Relaxed point defects in Sr2Bi2O7 (Imma)

Each is one defect in a periodic cell, named by the atoms that it adds and removes. Nearby atoms may have rearranged, and its site needn't be the most stable one. Unless it was free, the lattice is the bulk crystal's, which may come from another functional.

Bi in place of one Sr atom (Bi17O56Sr15, charge +3), loosely relaxed in r2SCAN:
88
Lattice="7.8147 0 7.8917 7.8147 0 -7.8917 7.8147 10.8101 0" pbc="T T T"
O 11.727 6.423 -6.121
O 15.63 9.812 -6.077
Bi 9.74 2.7 -5.921
Sr 13.66 8.039 -5.899
O 11.707 2.509 -5.126
O 6.179 1.236 -4.44
O 9.451 1.236 -4.441
O 9.519 4.096 -4.377
O 13.935 4.126 -4.41
Bi 7.815 5.356 -3.96
Sr 11.711 5.398 -3.957
Sr 3.913 0.002 -3.927
Bi 7.815 0.033 -3.907
Sr 11.716 0.003 -3.927
O 14.056 9.461 -3.616
O 17.203 9.461 -3.616
O 9.464 6.677 -3.481
O 13.956 6.657 -3.459
O 11.734 8.22 -2.802
O 15.63 4.333 -2.165
O 7.814 1.061 -2.14
O 7.815 4.386 -2.15
Bi 9.784 8.087 -2
Bi 13.687 8.102 -1.977
Bi 17.571 8.103 -1.977
Sr 5.862 2.724 -1.94
Sr 9.767 2.723 -1.939
Sr 13.672 2.738 -1.937
O 11.7 4.396 -1.803
O 3.846 1.066 -1.728
O 11.783 1.067 -1.729
O 7.815 8.436 -1.206
O 15.629 8.213 -1.136
O 13.382 6.678 -0.459
O 17.878 6.68 -0.459
O 9.916 9.588 -0.457
O 13.309 9.553 -0.52
O 17.95 9.554 -0.52
O 21.343 9.588 -0.457
O 5.608 6.725 -0.443
O 10.021 6.724 -0.443
Bi 7.816 10.549 -0.125
Bi 3.852 0.016 0.026
Bi 11.778 0.016 0.026
Bi 3.928 5.398 -0.011
Bi 11.702 5.397 -0.011
Sr 15.63 5.366 0.014
Sr 15.63 10.782 -0.018
Sr 7.815 5.28 0.073
O 13.285 4.018 0.412
O 17.973 4.018 0.411
O 1.909 1.161 0.451
O 5.544 1.234 0.523
O 10.086 1.234 0.524
O 13.72 1.161 0.451
O 5.564 4.094 0.47
O 10.066 4.093 0.47
O 7.815 2.678 1.164
O 15.63 3.075 1.258
O 11.717 6.423 1.771
O 11.668 9.771 1.776
O 19.591 9.771 1.776
Sr 13.674 8.079 1.923
Sr 17.585 8.079 1.923
Bi 5.864 2.676 2.001
Bi 9.765 2.676 2.002
Bi 13.705 2.7 1.971
Sr 9.784 8.039 1.993
O 15.63 9.72 2.118
O 7.814 6.434 2.185
O 15.629 6.413 2.168
O 11.737 2.508 2.766
O 9.509 4.126 3.482
O 13.926 4.096 3.515
O 6.247 1.317 3.621
O 9.382 1.317 3.622
Sr 11.733 5.398 3.934
Bi 15.629 10.723 3.898
Bi 7.814 5.383 3.959
O 9.488 6.658 4.432
O 13.981 6.678 4.411
O 13.952 9.532 4.394
O 17.306 9.532 4.395
O 11.71 8.221 5.09
Bi 13.66 8.088 5.892
O 7.814 0.823 5.995
Sr 9.773 2.738 5.954
O 11.745 4.397 6.089

Bi in place of one Sr atom (Bi17O56Sr15, charge +2, atomic moments summing to 0.9 μB), loosely relaxed in r2SCAN:
88
Lattice="7.8147 0 7.8917 7.8147 0 -7.8917 7.8147 10.8101 0" pbc="T T T"
O 11.725 6.427 -6.119
Bi 9.756 2.697 -5.922
Sr 13.657 8.054 -5.895
O 15.63 9.812 -5.94
O 11.716 2.528 -5.116
O 6.177 1.255 -4.424
O 9.453 1.255 -4.424
O 9.52 4.108 -4.388
O 13.937 4.133 -4.415
Bi 7.815 5.36 -3.961
Sr 3.912 0.005 -3.934
Bi 7.815 0.019 -3.934
Sr 11.717 0.005 -3.934
Sr 11.714 5.414 -3.949
O 14.03 9.474 -3.583
O 17.229 9.473 -3.583
O 9.459 6.678 -3.481
O 13.966 6.661 -3.462
O 11.733 8.175 -2.806
O 7.814 1.042 -2.15
O 15.629 4.327 -2.168
O 7.815 4.375 -2.155
Sr 5.861 2.709 -1.956
Sr 9.768 2.708 -1.955
Bi 9.783 8.09 -1.995
Bi 13.687 8.104 -1.976
Bi 17.572 8.104 -1.976
Sr 13.663 2.721 -1.942
O 11.7 4.389 -1.803
O 3.872 1.059 -1.743
O 11.758 1.059 -1.743
O 7.815 8.401 -1.197
O 15.629 8.203 -1.135
O 13.385 6.675 -0.463
O 17.874 6.675 -0.463
O 13.322 9.542 -0.504
O 17.936 9.542 -0.504
O 9.968 9.574 -0.474
O 21.291 9.574 -0.474
O 5.609 6.707 -0.45
O 10.021 6.707 -0.449
Bi 7.815 10.57 -0.112
Bi 3.867 0.016 0.026
Bi 11.763 0.015 0.025
Bi 3.926 5.398 -0.011
Bi 11.704 5.398 -0.011
Sr 15.629 5.351 0.016
Sr 15.629 10.776 -0.023
Sr 7.815 5.287 0.064
O 13.299 4.04 0.419
O 17.96 4.04 0.419
O 2.013 1.18 0.471
O 5.561 1.239 0.511
O 10.069 1.239 0.512
O 13.617 1.18 0.471
O 5.56 4.094 0.467
O 10.069 4.094 0.467
O 7.815 2.704 1.163
O 15.63 3.027 1.246
O 11.718 6.426 1.772
O 11.689 9.767 1.783
O 19.571 9.766 1.783
Sr 13.676 8.086 1.933
Sr 17.583 8.086 1.933
Bi 5.863 2.679 1.996
Bi 9.766 2.679 1.997
Bi 13.69 2.696 1.97
Sr 9.787 8.054 1.997
O 15.63 9.735 2.128
O 7.814 6.437 2.178
O 15.629 6.413 2.162
O 11.728 2.527 2.775
O 9.507 4.132 3.477
O 13.924 4.108 3.503
O 6.232 1.314 3.591
O 9.398 1.314 3.592
Sr 11.73 5.414 3.943
Bi 15.629 10.739 3.918
Bi 7.814 5.384 3.956
O 9.478 6.661 4.43
O 13.985 6.678 4.411
O 13.952 9.526 4.39
O 17.306 9.526 4.391
O 11.711 8.176 5.086
O 7.814 0.87 5.911
Bi 13.662 8.091 5.896
Sr 9.78 2.721 5.951
O 11.744 4.39 6.089

Bi in place of one Sr atom (Bi33O112Sr31, charge +1), loosely relaxed in r2SCAN:
176
Lattice="-7.8147 10.8101 -7.8917 -7.8147 -10.8101 -7.8917 -7.8147 10.8101 7.8917" pbc="T T T"
O -13.978 1.282 -12.31
O -17.304 4.128 -12.283
O -13.955 4.128 -12.283
Bi -15.629 0.017 -11.851
Sr -11.726 0.005 -11.835
Bi -15.629 5.401 -11.832
O -13.999 -1.302 -11.43
O -11.726 -2.686 -10.7
O -15.629 1.04 -10.055
O -15.629 4.377 -10.039
Bi -13.677 -2.697 -9.878
Bi -9.77 -2.699 -9.86
Sr -17.581 2.713 -9.851
Sr -13.678 2.713 -9.852
Sr -9.772 2.699 -9.864
Bi -17.577 8.116 -9.851
Bi -13.682 8.116 -9.851
Sr -9.766 -8.092 -9.845
O -11.73 1.04 -9.673
O -11.714 4.389 -9.673
O -15.63 8.135 -9.007
O -10.066 -4.128 -8.355
O -13.384 -1.272 -8.371
O -17.914 9.542 -8.351
O -13.345 9.541 -8.351
O -21.266 9.583 -8.375
O -9.993 9.583 -8.375
O -10.066 -1.278 -8.349
O -17.883 6.695 -8.341
O -13.377 6.694 -8.342
O -10.023 6.707 -8.334
Sr -7.814 -5.41 -7.878
Sr -15.629 0.004 -7.9
Bi -11.724 0.002 -7.888
Sr -7.815 -0.002 -7.891
Sr -15.63 5.408 -7.876
Bi -11.716 5.412 -7.883
Sr -15.629 10.811 -7.887
Sr -7.815 5.308 -7.83
O -10.104 -6.717 -7.455
O -13.387 1.277 -7.409
O -10.061 1.28 -7.427
O -17.886 4.129 -7.416
O -13.373 4.127 -7.418
O -10.071 4.121 -7.418
O -7.815 -7.888 -6.71
O -15.629 2.71 -6.737
O -7.815 2.718 -6.728
O -11.723 -4.372 -6.106
O -11.731 -1.028 -6.099
O -19.548 6.451 -6.103
O -11.712 6.45 -6.103
O -19.569 9.779 -6.108
O -11.689 9.779 -6.108
Bi -9.752 -8.097 -5.92
Bi -5.877 -8.097 -5.92
Sr -9.769 -2.698 -5.913
Sr -5.861 -2.698 -5.913
Bi -17.578 2.704 -5.904
Bi -13.681 2.704 -5.904
Bi -9.777 2.694 -5.909
Bi -5.853 2.694 -5.909
Sr -17.586 8.116 -5.912
Sr -13.673 8.116 -5.912
Sr -9.772 8.085 -5.881
Sr -5.858 8.085 -5.88
O -7.815 9.839 -5.844
O -7.814 -4.368 -5.722
O -7.815 -1.027 -5.725
O -15.629 6.448 -5.722
O -7.815 6.45 -5.725
O -15.629 9.778 -5.73
O -11.73 2.68 -5.075
O -19.545 13.485 -5.118
O -11.713 13.485 -5.118
O -14.012 1.3 -4.357
O -9.477 1.279 -4.395
O -6.153 1.28 -4.394
O -17.288 4.127 -4.397
O -13.969 4.129 -4.398
O -9.479 4.126 -4.41
O -6.15 4.126 -4.409
O -17.293 12.089 -4.408
O -13.966 12.089 -4.408
O -9.466 12.091 -4.419
O -17.301 14.928 -4.395
O -13.958 14.929 -4.395
Sr -11.716 -5.402 -3.946
Sr -3.913 -5.402 -3.947
Sr -11.727 0.01 -3.936
Bi -7.815 -0.001 -3.934
Sr -3.903 0.01 -3.936
Sr -19.532 5.402 -3.948
Bi -15.629 5.41 -3.936
Sr -11.726 5.402 -3.948
Bi -7.815 5.399 -3.942
Bi -15.629 10.812 -3.942
Sr -11.718 10.815 -3.943
Bi -15.629 16.195 -3.948
O -9.47 -4.119 -3.468
O -6.159 -4.118 -3.468
O -13.959 -1.288 -3.497
O -9.479 -1.275 -3.473
O -6.151 -1.275 -3.473
O -17.293 6.686 -3.479
O -13.965 6.686 -3.479
O -9.477 6.68 -3.487
O -6.154 6.681 -3.488
O -17.291 9.533 -3.482
O -13.967 9.533 -3.482
O -9.444 9.507 -3.539
O -11.719 -2.694 -2.785
O -3.911 -2.694 -2.785
O -11.718 8.125 -2.808
O -15.629 4.361 -2.153
O -7.814 4.364 -2.158
O -15.629 11.849 -2.157
O -15.629 0.91 -2.06
O -7.815 1.035 -2.15
O -15.629 15.19 -2.146
Bi -13.662 -2.712 -1.983
Bi -1.968 -2.712 -1.983
Sr -13.677 2.718 -1.954
Sr -9.77 2.704 -1.97
Sr -5.859 2.704 -1.969
Bi -13.673 8.111 -1.969
Bi -9.767 8.113 -1.986
Sr -13.672 13.509 -1.972
O -11.756 1.053 -1.768
O -3.872 1.053 -1.768
O -11.713 4.373 -1.794
O -3.915 4.372 -1.793
O -11.713 11.85 -1.781
O -11.73 15.2 -1.781
O -7.815 8.118 -1.163
O -15.629 19.182 -1.175
O -15.629 8.109 -1.148
O -13.378 6.681 -0.463
O -10.055 6.695 -0.467
O -5.574 6.694 -0.468
O -13.378 9.532 -0.456
O -10.06 9.539 -0.479
O -13.422 17.516 -0.443
Bi -15.629 21.423 -0.106
Bi -11.748 0.023 0.015
Bi -3.881 0.023 0.015
Bi -11.709 5.411 -0.007
Sr -7.814 5.406 -0.003
Bi -3.92 5.411 -0.007
Bi -11.72 10.812 0.004
Bi -11.728 16.222 0.009
O -13.339 4.092 0.435
O -13.521 1.224 0.474
O -2.108 1.224 0.474
O -10.082 1.287 0.465
O -5.547 1.286 0.466
O -10.051 4.13 0.465
O -5.578 4.13 0.464
O -13.383 12.09 0.465
O -10.058 12.088 0.483
O -13.373 14.931 0.474
O -7.814 2.687 1.15
O -11.721 6.437 1.785
O -11.714 9.781 1.793
Bi -9.766 2.706 1.976
Bi -5.863 2.706 1.976
Sr -9.77 8.099 1.954
Sr -5.859 8.099 1.954
O -7.814 9.753 2.137
O -7.814 6.422 2.164
O -11.714 13.49 2.817
O -9.433 12.109 3.533
Bi -7.815 10.771 3.928
O -9.459 6.679 4.42
O -6.17 6.68 4.42
O -9.485 9.521 4.394
